Relaxed structures from a DFT study of an O vacancy holding one H in amorphous In-Ga-Zn oxide (In:Ga:Zn = 1:1:4)

They can include metastable forms and reference structures, such as a clean host or a free molecule. Learned potentials proposed many of the starting structures, and made any amorphous part.

A periodic cell (Ga12HIn12O83Zn48, charge +1), relaxed in r2SCAN:
156
Lattice="12.5053 0 0 0 12.5053 0 0 0 12.5053" pbc="T T T"
O 0.466 7.847 0.042
O 1.214 1.842 0.262
Zn 11.118 7.354 0.403
Ga 3.695 5.162 0.645
In 7.81 5.454 0.599
O 9.937 5.708 0.564
Zn 3.505 8.483 0.568
O 5.283 11.048 0.603
O 10.553 12.177 0.741
O 5.447 8.06 0.785
Zn 6.642 9.679 0.803
O 6.048 2.755 1.137
O 1.786 5.23 1.073
Ga 7.502 1.645 1.226
In 10.878 1.784 1.215
O 0.555 11.15 1.245
Zn 0.895 9.291 1.254
Zn 1.235 3.415 1.422
Zn 1.46 0.366 1.599
O 8.999 2.609 1.698
O 3.273 0.674 2.121
O 11.817 3.544 2.13
O 2.36 8.287 2.141
Zn 10.705 5.104 2.288
Zn 1.17 6.633 2.283
O 11.715 6.795 2.314
In 5.058 12.184 2.252
O 4.293 5.223 2.44
Zn 5.911 4.075 2.547
O 7.072 5.858 2.455
Zn 5.468 6.987 2.457
O 7.091 9.609 2.637
O 7.016 0.539 2.687
O 12.317 0.894 2.696
In 11.498 11.443 2.795
O 12.076 9.376 3.28
O 1.881 3.22 3.399
Zn 8.828 3.211 3.595
O 9.597 11.177 3.611
Ga 11.07 7.85 3.686
O 9.241 7.986 3.673
Ga 8.532 9.695 3.745
Zn 2.943 1.601 3.815
O 9.623 4.973 3.927
Zn 8.668 0.301 4.015
In 12.349 2.754 3.973
O 6.943 3.321 3.995
Zn 3.022 4.754 3.961
Zn 8.172 6.293 4.007
Zn 2.951 8.111 3.988
O 4.903 7.89 4.104
Zn 5.815 9.601 4.136
O 9.973 1.752 4.182
O 1.8 6.395 4.238
O 5.07 11.368 4.155
Zn 6.237 1.505 4.289
O 4.537 2.207 4.717
Zn 0.617 9.681 4.923
H 11.507 7.005 4.989
O 2.425 0.241 5.169
O 2.533 9.56 5.254
O 7.491 9.948 5.33
O 12.221 11.384 5.257
Zn 3.58 11.227 5.354
Zn 5.844 4.041 5.463
O 12.161 4.539 5.495
O 6.887 5.82 5.473
O 7.45 0.666 5.615
O 4.141 5.115 5.567
Ga 0.584 6.219 5.657
O 12.376 1.821 5.799
Zn 10.21 4.806 5.809
Zn 5.133 6.862 5.787
Ga 0.803 0.213 5.995
Zn 10.424 1.67 6.062
O 0.614 8.099 6.296
O 10.033 9.239 6.297
Zn 4.125 1.913 6.549
Zn 10.717 11.084 6.54
In 6.599 11.593 6.651
O 9.412 3.223 6.795
Ga 8.328 9.088 6.854
O 4.797 10.587 6.921
O 2.382 2.899 6.999
O 9.521 6.188 7.002
O 5.965 2.911 7.081
Zn 0.441 3.357 7.079
Zn 3.062 4.695 7.123
Ga 7.692 6.076 7.122
O 9.897 0.2 7.188
O 7.074 7.813 7.242
O 1.261 5.614 7.342
Zn 11.539 8.577 7.322
In 2.426 8.757 7.279
O 4.255 7.722 7.359
In 7.808 1.89 7.461
O 0.932 0.217 7.805
O 7.474 10.236 8.046
O 4.005 0.784 8.112
O 11.569 10.373 8.231
Zn 2.193 1.51 8.418
In 5.706 9.003 8.439
O 6.849 0.294 8.519
Zn 3.876 11.418 8.488
Zn 10.141 3.607 8.631
O 7.054 5.194 8.565
O 11.936 2.914 8.687
Zn 5.614 3.92 8.724
O 2.328 10.306 8.684
Zn 10.028 6.713 8.834
O 3.9 4.852 8.919
O 11.809 7.473 8.933
Ga 0.785 6.379 8.991
Zn 0.59 11.345 9.068
In 10.4 0.413 9.188
Zn 3.885 6.753 9.168
O 2.124 7.665 9.237
O 9.036 2.041 9.282
O 9.15 8.361 9.449
Zn 5.278 0.972 9.613
Zn 7.482 11.243 9.745
O 9.898 5.097 9.839
O 5.328 10.717 9.837
O 5.308 7.687 10.028
O 2.101 2.339 10.123
In 10.872 9.517 10.062
O 6.027 2.674 10.184
Zn 7.938 5.377 10.193
O 9.464 11.361 10.225
Zn 2.737 4.161 10.311
O 12.081 0.323 10.41
O 1.06 5.23 10.404
Zn 1.885 9.254 10.439
In 0.12 2.362 10.643
Zn 7.904 2.197 10.834
O 0.208 10.242 10.767
O 4.102 0.36 11.108
Ga 8.514 8.481 11.209
O 7.55 6.936 11.536
Ga 4.431 11.089 11.475
O 8.1 4.02 11.618
Zn 10.141 4.364 11.641
Ga 5.511 7.025 11.707
O 7.683 10.063 11.715
O 3.099 9.844 11.788
Zn 2.961 1.677 11.868
O 11.044 2.744 11.865
Zn 5.55 3.385 11.891
Zn 1.457 6.376 11.904
O 3.472 6.699 12.037
O 10.185 8.725 11.967
Zn 12.111 11.639 12.036
O 7.838 0.774 12.148
O 3.564 3.633 12.062
Zn 8.979 11.674 12.142
O 5.662 5.317 12.457

A periodic cell (Ga12HIn12O83Zn48, charge +1), relaxed in HSE06:
156
Lattice="12.5053 0 0 0 12.5053 0 0 0 12.5053" pbc="T T T"
O 0.46 7.827 0.068
O 1.219 1.828 0.276
Zn 11.108 7.353 0.419
Ga 3.693 5.162 0.636
In 7.811 5.475 0.591
O 9.931 5.706 0.58
Zn 3.505 8.484 0.553
O 5.279 11.056 0.597
O 10.554 12.185 0.732
O 5.441 8.058 0.778
Zn 6.627 9.679 0.81
O 6.063 2.755 1.128
O 1.79 5.224 1.071
Ga 7.501 1.635 1.228
In 10.888 1.787 1.215
Zn 0.897 9.296 1.245
O 0.542 11.151 1.229
Zn 1.23 3.41 1.425
Zn 1.455 0.36 1.607
O 9.01 2.567 1.708
O 3.267 0.652 2.145
O 2.361 8.3 2.131
O 11.815 3.535 2.155
In 5.043 12.176 2.245
Zn 10.712 5.106 2.304
Zn 1.168 6.644 2.268
O 11.711 6.801 2.332
O 4.296 5.215 2.424
O 7.079 5.855 2.443
Zn 5.468 6.976 2.447
Zn 5.92 4.073 2.531
O 7.105 9.588 2.635
O 6.989 0.536 2.683
O 12.293 0.881 2.695
In 11.472 11.439 2.741
O 12.061 9.397 3.284
O 1.88 3.207 3.406
Zn 8.83 3.198 3.597
O 9.591 11.17 3.577
Ga 11.072 7.864 3.693
O 9.246 7.987 3.687
Ga 8.535 9.689 3.743
Zn 2.953 1.593 3.831
Zn 3.023 4.757 3.949
O 9.619 4.96 3.933
Zn 8.66 0.286 4.017
In 12.364 2.738 3.972
O 6.939 3.322 3.99
Zn 8.174 6.28 4.004
Zn 2.956 8.118 3.973
O 4.904 7.882 4.095
Zn 5.826 9.595 4.127
O 5.041 11.335 4.114
O 9.952 1.735 4.202
O 1.802 6.399 4.228
Zn 6.247 1.506 4.295
O 4.546 2.19 4.732
Zn 0.615 9.701 4.922
H 11.503 7.027 5.005
O 2.422 0.241 5.192
O 2.531 9.555 5.25
O 7.497 9.956 5.327
Zn 3.577 11.222 5.335
O 12.232 11.387 5.301
Zn 5.855 4.038 5.469
O 12.167 4.554 5.498
O 6.894 5.82 5.486
O 7.441 0.651 5.629
O 4.145 5.107 5.561
Ga 0.597 6.226 5.649
O 12.376 1.828 5.793
Zn 10.213 4.803 5.813
Zn 5.131 6.853 5.774
Ga 0.804 0.223 6.014
Zn 10.426 1.668 6.07
O 0.617 8.104 6.292
O 10.026 9.24 6.307
Zn 4.127 1.922 6.562
Zn 10.724 11.08 6.551
In 6.61 11.591 6.675
O 9.402 3.211 6.805
Ga 8.321 9.091 6.843
O 4.815 10.598 6.914
O 2.387 2.906 7.013
O 9.52 6.175 7.016
O 5.983 2.914 7.092
Zn 0.448 3.37 7.067
Zn 3.068 4.7 7.123
Ga 7.695 6.082 7.13
O 9.899 0.195 7.197
O 7.08 7.817 7.241
O 1.283 5.639 7.329
O 4.258 7.738 7.349
Zn 11.54 8.573 7.318
In 2.428 8.754 7.263
In 7.807 1.884 7.463
O 0.924 0.24 7.82
O 7.468 10.222 8.048
O 4.009 0.786 8.123
O 11.552 10.36 8.245
Zn 2.205 1.517 8.426
In 5.707 8.994 8.43
O 6.861 0.289 8.521
Zn 3.886 11.414 8.475
Zn 10.135 3.596 8.637
O 7.052 5.218 8.576
O 2.323 10.312 8.646
O 11.95 2.974 8.686
Zn 5.625 3.932 8.729
Zn 10.044 6.699 8.843
O 3.905 4.859 8.918
O 11.817 7.466 8.923
Ga 0.802 6.394 8.975
Zn 0.574 11.34 9.042
In 10.351 0.376 9.194
Zn 3.888 6.762 9.159
O 2.133 7.684 9.218
O 9.035 2.026 9.286
O 9.171 8.347 9.474
Zn 5.282 0.979 9.617
O 9.887 5.088 9.849
O 5.323 10.709 9.835
Zn 7.467 11.218 9.755
O 5.311 7.691 10.024
O 2.071 2.345 10.133
In 10.877 9.504 10.068
O 6.032 2.679 10.187
Zn 7.94 5.38 10.204
O 9.452 11.335 10.234
Zn 2.729 4.162 10.303
O 12.033 0.333 10.394
O 1.078 5.26 10.388
Zn 1.901 9.287 10.406
In 0.092 2.352 10.609
Zn 7.902 2.203 10.839
O 0.204 10.246 10.753
O 4.096 0.36 11.105
Ga 8.526 8.485 11.221
O 7.554 6.947 11.544
Ga 4.429 11.096 11.471
O 8.1 4.026 11.636
Zn 10.136 4.364 11.653
Ga 5.512 7.031 11.703
O 7.684 10.053 11.728
O 3.102 9.851 11.776
Zn 2.947 1.686 11.858
O 11.085 2.77 11.89
Zn 5.554 3.398 11.894
Zn 1.461 6.375 11.905
O 3.475 6.698 12.036
O 10.192 8.733 11.976
Zn 12.109 11.647 12.018
O 3.571 3.64 12.052
Zn 8.97 11.672 12.146
O 7.838 0.773 12.15
O 5.669 5.33 12.45

A periodic cell (Ga12In12O84Zn48), relaxed in r2SCAN:
156
Lattice="12.5053 0 0 0 12.5053 0 0 0 12.5053" pbc="T T T"
O 1.25 1.84 0.238
O 0.5 7.782 0.18
Zn 11.134 7.357 0.437
Ga 3.686 5.147 0.595
In 7.822 5.434 0.614
O 9.942 5.741 0.604
Zn 3.497 8.477 0.554
O 5.339 11.052 0.628
O 5.426 8.03 0.805
O 10.493 12.186 0.801
Zn 6.633 9.624 0.893
O 1.779 5.193 0.984
O 6.012 2.758 1.126
Ga 7.471 1.658 1.224
In 10.834 1.79 1.195
O 0.517 11.149 1.166
Zn 1.202 3.403 1.397
Zn 0.873 9.3 1.388
Zn 1.442 0.341 1.534
O 8.959 2.653 1.682
O 3.249 0.63 2.103
O 11.802 3.55 2.144
O 2.387 8.274 2.13
Zn 1.178 6.624 2.168
Zn 10.712 5.117 2.321
In 5.036 12.172 2.268
O 4.293 5.2 2.393
O 11.73 6.789 2.411
Zn 5.909 4.079 2.529
O 7.098 5.85 2.473
Zn 5.484 6.966 2.469
O 12.319 0.905 2.646
O 6.979 0.549 2.681
O 7.088 9.428 2.707
In 11.453 11.477 2.782
O 12.146 9.453 3.261
O 1.881 3.173 3.376
Zn 8.818 3.218 3.59
O 9.536 11.155 3.582
Ga 11.159 7.925 3.735
Zn 2.899 1.529 3.803
O 9.323 7.982 3.77
Ga 8.528 9.654 3.795
In 12.351 2.699 3.94
Zn 3.09 4.662 3.925
Zn 8.62 0.278 4.005
O 6.924 3.327 3.985
O 9.638 4.962 3.961
Zn 8.214 6.313 4.015
Zn 2.951 8.009 3.959
O 9.94 1.728 4.129
O 1.857 6.268 4.118
O 4.905 7.829 4.12
Zn 5.788 9.547 4.163
O 5.053 11.317 4.154
Zn 6.184 1.53 4.273
O 4.471 2.176 4.711
Zn 0.591 9.812 5.033
O 2.339 0.112 5.066
O 12.046 11.502 5.143
O 2.528 9.425 5.191
O 11.91 7.356 5.321
O 7.454 9.938 5.348
Zn 3.53 11.134 5.314
Zn 5.916 4.08 5.483
O 12.177 4.403 5.519
O 6.923 5.844 5.482
Ga 0.623 5.998 5.468
O 7.381 0.664 5.562
O 4.178 5.09 5.554
O 12.345 1.781 5.774
Zn 10.229 4.831 5.839
Zn 5.135 6.856 5.819
Ga 0.748 0.172 5.939
Zn 10.391 1.688 6.007
O 9.98 9.318 6.344
Zn 10.622 11.153 6.506
Zn 4.158 2.008 6.574
In 6.546 11.592 6.598
O 9.419 3.251 6.791
Ga 8.295 9.112 6.893
O 4.743 10.598 6.923
O 2.359 2.954 7.014
O 9.536 6.225 7.012
Zn 11.48 8.305 7.003
O 0.555 9.435 6.981
O 9.692 0.294 7.116
O 6.008 2.922 7.066
Zn 0.413 3.206 7.073
Zn 3.029 4.767 7.095
Ga 7.712 6.1 7.136
O 1.42 6.021 7.171
O 7.063 7.821 7.264
In 2.494 8.828 7.32
In 7.864 1.829 7.439
O 4.277 7.727 7.392
O 0.932 0.157 7.744
O 7.417 10.269 8.036
O 3.996 0.864 8.115
Zn 2.149 1.462 8.397
O 11.178 10.883 8.386
O 6.778 0.316 8.464
In 5.705 9.009 8.473
Zn 3.964 11.506 8.524
Zn 10.141 3.561 8.649
O 7.051 5.225 8.572
Zn 0.609 10.965 8.605
O 11.961 2.958 8.701
Zn 5.621 3.942 8.696
O 11.778 7.524 8.791
O 2.506 10.353 8.809
O 3.898 4.873 8.882
Ga 0.807 6.511 8.904
Zn 10.019 6.721 8.868
In 10.372 0.243 9.151
Zn 3.872 6.766 9.219
O 9.063 1.994 9.284
O 2.152 7.732 9.303
O 9.099 8.357 9.452
Zn 5.287 1.043 9.61
Zn 7.42 11.318 9.717
O 9.896 5.092 9.83
O 5.407 10.738 9.884
In 10.818 9.537 9.966
O 2.071 2.324 10.089
O 5.321 7.693 10.051
O 6.071 2.716 10.163
Zn 2.695 4.152 10.233
Zn 7.934 5.367 10.201
O 1.069 5.305 10.275
O 9.277 11.367 10.299
Zn 1.917 9.352 10.48
O 11.886 0.397 10.563
O 0.177 10.201 10.627
In 0.089 2.325 10.652
Zn 7.95 2.191 10.83
O 4.156 0.386 11.114
Ga 8.537 8.476 11.252
Ga 4.483 11.115 11.504
O 8.13 4.019 11.624
Zn 10.163 4.432 11.645
O 7.568 6.92 11.554
Ga 5.538 7.024 11.721
Zn 2.969 1.691 11.826
Zn 1.467 6.4 11.814
O 3.139 9.892 11.834
Zn 5.561 3.39 11.868
O 10.254 8.681 11.902
O 7.721 9.987 11.891
O 11.138 2.889 11.954
O 3.577 3.644 11.973
O 3.477 6.697 12.004
Zn 12.118 11.594 11.963
O 7.811 0.792 12.157
Zn 8.926 11.654 12.208
O 5.676 5.311 12.453

A periodic cell (Ga12HIn12O83Zn48, net moment 1 μB), relaxed in r2SCAN:
156
Lattice="12.5053 0 0 0 12.5053 0 0 0 12.5053" pbc="T T T"
O 1.249 1.853 0.237
Zn 10.992 7.436 0.337
O 0.389 7.68 0.397
Ga 3.712 5.184 0.628
In 7.845 5.538 0.58
Zn 3.552 8.517 0.583
O 5.338 11.001 0.625
O 10.005 5.731 0.656
O 10.541 12.134 0.733
O 5.485 8.043 0.785
Zn 6.713 9.628 0.893
O 6.051 2.764 1.117
O 1.819 5.215 1.056
O 0.582 11.156 1.143
Ga 7.497 1.644 1.202
In 10.886 1.761 1.203
Zn 1.25 3.413 1.415
Zn 0.93 9.306 1.368
Zn 1.486 0.347 1.533
O 9.009 2.58 1.672
O 3.292 0.642 2.096
O 11.836 3.501 2.11
O 2.436 8.301 2.161
Zn 1.227 6.629 2.287
In 5.076 12.161 2.253
Zn 10.8 5.096 2.395
O 4.331 5.229 2.418
Zn 5.951 4.094 2.518
O 7.122 5.886 2.45
Zn 5.495 6.99 2.475
O 7.024 0.531 2.66
O 12.346 0.87 2.655
O 7.17 9.527 2.724
In 11.478 11.461 2.727
Ga 10.918 8.03 2.909
O 11.942 6.535 3.011
O 12.139 9.438 3.138
O 1.924 3.2 3.368
Zn 8.845 3.172 3.568
O 9.626 11.143 3.673
Zn 2.958 1.574 3.79
O 9.341 7.975 3.865
Ga 8.563 9.663 3.915
Zn 8.668 0.268 4.019
In 12.398 2.703 3.96
O 6.957 3.32 3.964
Zn 3.077 4.724 3.964
O 9.611 4.913 3.955
Zn 8.231 6.289 4.021
Zn 2.978 8.08 4.029
O 9.988 1.709 4.137
O 4.936 7.879 4.122
Zn 5.862 9.578 4.194
O 5.119 11.35 4.154
Zn 6.236 1.51 4.252
O 1.916 6.354 4.285
O 4.542 2.202 4.692
Zn 0.575 9.624 4.882
O 2.438 0.215 5.12
O 2.54 9.58 5.205
Zn 3.597 11.213 5.314
O 12.232 11.342 5.254
O 12.221 4.36 5.429
O 7.5 9.917 5.448
Zn 5.91 4.049 5.457
O 6.934 5.823 5.471
Ga 0.53 6.163 5.537
H 11.424 6.635 5.513
O 7.428 0.67 5.569
O 4.211 5.103 5.573
O 12.393 1.722 5.781
Zn 10.274 4.779 5.802
Zn 5.161 6.869 5.809
Ga 0.841 0.144 5.987
Zn 10.45 1.639 6.018
O 0.594 8.166 6.218
Zn 4.183 1.949 6.539
O 9.992 9.245 6.455
Zn 10.725 11.052 6.499
In 6.626 11.579 6.617
Zn 11.197 7.81 6.736
O 9.48 3.215 6.801
O 2.423 2.927 6.947
O 4.785 10.628 6.919
Zn 0.464 3.299 7.017
O 9.537 6.201 7.025
O 9.761 0.197 7.086
O 6.026 2.91 7.061
Zn 3.041 4.746 7.08
Ga 7.692 6.094 7.129
In 2.348 8.778 7.225
Ga 8.354 9.034 7.173
O 1.244 5.649 7.274
O 4.195 7.745 7.334
O 6.99 7.799 7.266
In 7.882 1.853 7.429
O 1.077 0.207 7.785
O 4.036 0.857 8.129
O 7.365 10.254 8.117
O 11.408 10.844 8.338
Zn 2.224 1.592 8.394
In 5.595 9.051 8.411
O 6.829 0.331 8.473
Zn 3.857 11.495 8.451
O 7.084 5.17 8.558
O 12.038 2.946 8.682
Zn 10.214 3.519 8.654
Zn 5.612 3.918 8.685
O 11.748 7.487 8.717
O 2.357 10.324 8.662
O 3.898 4.862 8.892
Ga 0.763 6.42 8.909
Zn 9.998 6.642 8.925
In 10.384 0.193 9.104
Zn 3.854 6.766 9.131
Zn 0.64 11.41 9.101
O 2.095 7.696 9.2
O 9.058 8.375 9.167
O 9.114 1.964 9.275
Zn 5.306 1.017 9.623
In 10.979 9.389 9.738
Zn 7.39 11.342 9.746
O 9.935 5.031 9.876
O 5.317 10.776 9.853
O 5.254 7.729 10.016
O 2.111 2.37 10.121
O 6.098 2.711 10.17
Zn 7.944 5.281 10.195
O 9.306 11.339 10.23
Zn 2.699 4.212 10.292
O 12.074 0.272 10.414
O 1.05 5.334 10.376
Zn 1.987 9.299 10.389
In 0.12 2.289 10.63
O 0.226 10.122 10.695
Zn 7.979 2.184 10.814
Ga 8.488 8.524 10.998
O 4.169 0.408 11.158
O 7.584 6.947 11.437
O 10.246 8.549 11.533
Ga 4.471 11.125 11.505
O 8.151 4.019 11.671
Zn 10.184 4.366 11.717
Ga 5.523 7.052 11.678
O 3.134 9.872 11.793
O 7.719 9.982 11.802
Zn 2.999 1.729 11.86
O 11.064 2.729 11.862
Zn 5.589 3.415 11.87
Zn 1.435 6.41 11.925
O 3.603 3.678 12.012
O 3.463 6.734 12.04
Zn 12.102 11.532 11.972
O 7.819 0.767 12.128
Zn 8.955 11.652 12.13
O 5.7 5.351 12.427

A periodic cell (Ga12HIn12O83Zn48, net moment 1 μB), relaxed in HSE06:
156
Lattice="12.5053 0 0 0 12.5053 0 0 0 12.5053" pbc="T T T"
O 1.252 1.842 0.253
Zn 10.998 7.418 0.353
O 0.393 7.676 0.382
Ga 3.714 5.189 0.617
In 7.843 5.566 0.563
Zn 3.547 8.52 0.569
O 5.356 11.017 0.618
O 9.991 5.727 0.661
O 10.531 12.152 0.719
O 5.474 8.046 0.77
Zn 6.705 9.621 0.919
O 6.057 2.782 1.114
O 1.824 5.207 1.053
O 0.559 11.154 1.123
Ga 7.485 1.651 1.212
In 10.885 1.77 1.207
Zn 1.241 3.407 1.423
Zn 0.908 9.305 1.364
Zn 1.468 0.342 1.543
O 9.011 2.554 1.684
O 3.273 0.61 2.124
O 11.83 3.493 2.137
O 2.424 8.315 2.143
In 5.058 12.157 2.242
Zn 1.22 6.635 2.267
Zn 10.794 5.096 2.404
O 4.334 5.232 2.399
O 7.132 5.891 2.432
Zn 5.96 4.107 2.508
Zn 5.507 6.998 2.462
O 6.991 0.536 2.656
O 12.31 0.852 2.655
O 7.183 9.452 2.735
In 11.433 11.452 2.652
Ga 10.915 8.053 2.925
O 11.929 6.555 2.975
O 12.13 9.467 3.143
O 1.915 3.179 3.377
Zn 8.839 3.166 3.574
O 9.613 11.131 3.63
Zn 2.96 1.556 3.81
Zn 3.07 4.724 3.939
O 9.357 7.98 3.893
Ga 8.556 9.654 3.938
Zn 8.662 0.252 4.017
In 12.4 2.692 3.964
O 6.947 3.328 3.964
O 9.601 4.909 3.958
Zn 8.233 6.296 4.016
Zn 2.975 8.089 4.001
O 4.925 7.874 4.105
O 5.081 11.316 4.105
O 9.964 1.7 4.154
Zn 5.875 9.572 4.199
Zn 6.245 1.513 4.262
O 1.909 6.352 4.264
O 4.544 2.176 4.705
Zn 0.58 9.646 4.886
O 2.435 0.213 5.166
O 2.543 9.573 5.199
Zn 3.599 11.207 5.3
O 12.245 11.327 5.341
O 12.222 4.36 5.427
O 7.481 9.944 5.43
Zn 5.911 4.049 5.461
O 6.924 5.842 5.479
Ga 0.545 6.157 5.529
H 11.436 6.632 5.476
O 7.431 0.661 5.575
O 4.201 5.085 5.556
O 12.383 1.721 5.773
Zn 10.272 4.76 5.798
Zn 5.135 6.85 5.773
Ga 0.836 0.152 6.019
Zn 10.44 1.62 6.024
O 0.609 8.163 6.211
Zn 4.173 1.945 6.548
O 9.983 9.236 6.486
Zn 10.732 11.035 6.545
In 6.673 11.547 6.609
Zn 11.212 7.812 6.702
O 9.466 3.199 6.803
O 4.818 10.63 6.912
O 2.414 2.923 6.964
Zn 0.457 3.292 7.013
O 9.54 6.19 7.022
O 9.771 0.183 7.107
O 6.028 2.917 7.063
Zn 3.045 4.732 7.075
Ga 7.694 6.1 7.127
In 2.362 8.778 7.201
O 1.264 5.66 7.255
O 4.212 7.756 7.312
O 7.04 7.808 7.316
In 7.867 1.851 7.422
Ga 8.438 8.992 7.367
O 1.026 0.249 7.818
O 4.017 0.856 8.142
O 7.373 10.25 8.138
O 6.803 0.339 8.436
Zn 2.224 1.595 8.413
In 5.608 9.049 8.385
O 11.367 10.811 8.402
Zn 3.885 11.486 8.434
O 7.096 5.177 8.556
O 2.354 10.337 8.609
O 12.036 3 8.692
Zn 10.194 3.499 8.657
Zn 5.626 3.931 8.686
O 11.774 7.465 8.705
O 3.902 4.87 8.883
Ga 0.804 6.422 8.887
Zn 10.04 6.602 8.9
In 10.333 0.162 9.125
Zn 3.873 6.774 9.107
Zn 0.618 11.413 9.086
O 2.115 7.714 9.167
O 9.108 8.367 9.185
O 9.093 1.953 9.271
Zn 5.289 1.038 9.619
Zn 7.345 11.385 9.731
In 11.086 9.3 9.752
O 9.919 5.022 9.881
O 5.32 10.781 9.854
O 5.257 7.746 10.003
O 2.079 2.381 10.137
O 6.092 2.719 10.17
Zn 7.942 5.295 10.201
Zn 2.702 4.211 10.284
Zn 2.04 9.332 10.349
O 9.215 11.388 10.25
O 12.025 0.285 10.409
O 1.076 5.359 10.358
In 0.091 2.284 10.606
O 0.271 10.133 10.688
Zn 7.967 2.187 10.816
Ga 8.529 8.54 11.022
O 4.163 0.416 11.163
O 7.6 6.968 11.428
O 10.292 8.526 11.514
Ga 4.484 11.141 11.507
O 8.14 4.03 11.681
Zn 10.167 4.36 11.722
Ga 5.523 7.07 11.664
O 3.158 9.882 11.779
Zn 2.985 1.741 11.856
O 11.099 2.754 11.889
Zn 5.597 3.433 11.872
Zn 1.444 6.404 11.925
O 7.774 9.952 11.879
O 3.613 3.689 12.002
O 3.467 6.735 12.035
Zn 12.101 11.548 11.953
O 7.796 0.785 12.141
Zn 8.918 11.664 12.149
O 5.712 5.375 12.405

A periodic cell (Ga12HIn12O83Zn48, charge -1), relaxed in r2SCAN:
156
Lattice="12.5053 0 0 0 12.5053 0 0 0 12.5053" pbc="T T T"
O 1.096 1.941 0.232
In 7.775 5.523 0.549
Zn 11.098 7.563 0.521
O 10.479 12.273 0.509
Ga 3.711 5.181 0.63
O 9.899 5.814 0.633
Zn 3.456 8.485 0.598
O 5.295 10.997 0.553
O 5.401 8.071 0.778
Zn 6.649 9.652 0.925
Zn 0.781 9.353 0.961
O 0.599 11.264 1.032
In 10.882 1.868 1.083
O 6.185 2.962 1.093
O 1.802 5.24 1.077
Ga 7.434 1.627 1.234
Zn 1.177 3.46 1.466
Zn 1.356 0.444 1.575
O 9.002 2.428 1.785
O 11.263 9.38 1.789
O 3.172 0.864 1.978
O 11.766 3.573 2.144
O 2.208 8.35 2.083
In 4.846 12.208 2.104
Zn 1.192 6.622 2.316
In 11.254 11.407 2.314
O 4.298 5.221 2.425
Zn 10.723 5.201 2.357
O 7.091 5.927 2.437
O 11.777 6.827 2.381
O 6.722 0.515 2.532
Zn 5.466 7.015 2.45
O 12.152 0.844 2.603
Zn 5.957 4.143 2.576
O 7.266 9.295 2.674
O 1.825 3.187 3.407
Ga 11.384 8.389 3.355
Zn 8.866 3.158 3.601
O 9.672 11.208 3.717
Zn 2.947 1.612 3.812
O 4.723 11.078 3.792
Zn 2.976 4.739 3.929
O 9.572 4.97 3.922
Zn 2.852 8.188 3.925
Ga 8.567 9.719 3.918
In 12.251 2.635 3.977
O 6.98 3.32 3.986
Zn 8.228 6.397 3.95
O 4.8 7.898 4.042
O 9.465 8.045 3.98
Zn 5.851 9.582 4.042
Zn 6.331 1.456 4.175
O 1.788 6.345 4.259
O 10.134 1.932 4.431
Zn 9.184 0.252 4.709
O 4.603 2.117 4.671
Zn 0.361 9.382 4.98
O 2.483 0.204 5.113
H 11.431 6.528 5.128
Zn 3.5 11.082 5.237
O 2.368 9.488 5.273
O 7.34 10.109 5.256
Zn 5.861 4.042 5.412
O 6.854 5.908 5.409
O 12.176 4.363 5.484
O 4.15 5.075 5.514
O 12.342 11.19 5.501
O 7.49 0.714 5.594
Ga 0.53 6.157 5.675
Zn 5.035 6.863 5.684
O 0.028 1.699 5.821
Zn 10.226 4.704 5.75
Zn 10.521 7.707 5.78
Ga 0.91 0.076 6.019
Zn 10.683 1.824 6.378
O 0.491 7.927 6.423
Zn 4.197 1.867 6.506
O 9.844 9.294 6.524
In 6.646 11.572 6.607
Zn 10.845 10.939 6.657
O 4.766 10.644 6.837
O 9.434 3.282 6.882
O 9.491 6.267 6.87
O 9.869 0.179 7.008
O 2.487 2.883 6.966
O 5.981 2.95 7.034
Zn 0.556 3.349 7.019
Zn 3.113 4.689 7.099
Ga 7.619 6.147 7.061
In 2.265 8.64 7.25
O 4.191 7.697 7.287
In 7.816 1.923 7.431
O 1.261 5.479 7.351
O 7.066 7.862 7.357
Ga 8.486 9.001 7.657
O 1.185 0.127 7.821
O 4.026 0.821 8.122
O 7.316 10.285 8.155
In 5.53 9.076 8.328
Zn 3.729 11.468 8.33
O 6.76 0.373 8.397
Zn 2.238 1.582 8.424
O 7.124 5.165 8.495
O 11.305 10.752 8.544
O 11.981 2.933 8.593
O 2.344 10.198 8.645
Zn 10.163 3.542 8.736
Zn 5.658 3.917 8.692
Zn 10.166 6.63 8.682
O 3.942 4.832 8.908
Ga 0.813 6.282 8.991
In 10.289 0.147 9.126
Zn 3.918 6.73 9.117
O 11.857 7.351 9.076
Zn 0.609 11.382 9.092
O 2.145 7.567 9.241
O 9.067 1.964 9.251
O 9.163 8.336 9.283
Zn 5.226 1.003 9.645
O 9.902 5.125 9.8
O 5.231 10.814 9.801
Zn 7.205 11.422 9.752
In 11.221 9.168 9.927
O 5.246 7.779 9.988
Zn 7.949 5.443 10.148
O 2.104 2.326 10.152
O 6.057 2.689 10.159
O 9.058 11.466 10.207
O 12.013 0.391 10.342
Zn 2.788 4.132 10.313
O 1.08 5.119 10.408
Zn 1.986 9.182 10.399
In 0.092 2.41 10.576
O 0.339 10.238 10.722
Zn 7.969 2.233 10.82
Ga 8.522 8.56 11.102
O 4.096 0.411 11.201
O 7.543 6.999 11.43
Ga 4.396 11.106 11.462
O 8.139 4.085 11.576
Zn 10.17 4.558 11.666
Ga 5.479 7.105 11.662
O 10.239 8.606 11.672
O 11.011 2.887 11.778
Zn 5.594 3.439 11.85
O 3.1 9.835 11.787
Zn 1.429 6.326 11.885
O 7.681 9.993 11.852
Zn 12.127 11.702 11.875
Zn 2.914 1.709 11.961
O 3.449 6.711 12.026
O 7.72 0.831 12.118
O 3.607 3.638 12.068
Zn 8.817 11.696 12.096
O 0.437 7.841 12.325
O 5.666 5.391 12.383
